Relaxed structures from a DFT study of gaseous CrS2; name: chromium disulfide

They can include metastable forms and fragments. An ion may have rearranged or come apart. Learned potentials proposed many of the starting structures.

The neutral form of CrS2 (1 Cr and 2 S atoms, triplet), relaxed in ωB97X-D3(BJ):
3
pbc="F F F"
Cr -0.413 0.384 -0.358
S -0.793 -1.627 -0.206
S 1.206 1.242 0.564

The cation of CrS2 (1 Cr and 2 S atoms, charge +1, quartet), relaxed in ωB97X-D3(BJ):
3
pbc="F F F"
Cr -0.884 0.795 -0.684
S -0.102 -1.18 0.134
S 0.985 0.385 0.55

The anion of CrS2 (1 Cr and 2 S atoms, charge -1, quartet), relaxed in ωB97X-D3(BJ):
3
pbc="F F F"
Cr -0.062 0.07 -0.059
S -1.254 -1.605 -0.467
S 1.317 1.535 0.526
